Relaxed crystal structures

CdTiTeO6 (P312), relaxed in HSE06:
{"group": "P312", "cell": {"a": 5.145, "c": 4.849}, "sites": [["Cd", "1a", 0, 0, 0], ["Ti", "1d", "1/3", "2/3", 0.5], ["Te", "1f", "2/3", "1/3", 0.5], ["O", "6l", 0.3734, 0.006, 0.2837]]}

TiSnO4 (P21212), relaxed in HSE06:
{"group": "P2_12_12", "cell": {"a": 4.64, "b": 5.035, "c": 5.622}, "sites": [["Sn", "2a", 0, 0, 0.0838], ["Ti", "2b", 0, 0.5, 0.4286], ["O", "4c", 0.2229, 0.3357, 0.1484], ["O", "4c", 0.2333, 0.8231, 0.3722]]}

PbTiO4 (I41md), relaxed in HSE06:
{"group": "I4_1md", "cell": {"a": 6.72, "c": 6.365}, "sites": [["Pb", "4a", 0, 0, 0], ["Ti", "4a", 0, 0, 0.4958], ["O", "8b", 0, 0.3026, 0.5203], ["O", "8b", 0, 0.3104, 0.9766]]}
